Relaxed crystal structures

CaAu2S2 (I41/amd), relaxed in r2SCAN:
{"group": "I4_1/amd", "origin": 2, "cell": {"a": 6.011, "c": 12.362}, "sites": [["Ca", "4a", 0, 0.75, 0.125], ["Au", "8d", 0, 0, 0.5], ["S", "8e", 0, 0.25, 0.643]]}

Cu2MgS2 (P41212), relaxed in r2SCAN:
{"group": "P4_12_12", "cell": {"a": 6.926, "c": 8.539}, "sites": [["Mg", "4a", 0.3353, 0.3353, 0], ["Cu", "8b", 0.4481, 0.2308, 0.4006], ["S", "8b", 0.2145, 0.1848, 0.2386]]}

Cu2BeS2 (P41212), relaxed in r2SCAN:
{"group": "P4_12_12", "cell": {"a": 6.279, "c": 8.165}, "sites": [["Be", "4a", 0.319, 0.319, 0], ["Cu", "8b", 0.4644, 0.2196, 0.4005], ["S", "8b", 0.2302, 0.151, 0.2123]]}

MgAu2S2 (P41212), relaxed in r2SCAN:
{"group": "P4_12_12", "cell": {"a": 7.237, "c": 8.822}, "sites": [["Mg", "4a", 0.3286, 0.3286, 0], ["Au", "8b", 0.4732, 0.2321, 0.3866], ["S", "8b", 0.227, 0.1629, 0.2275]]}
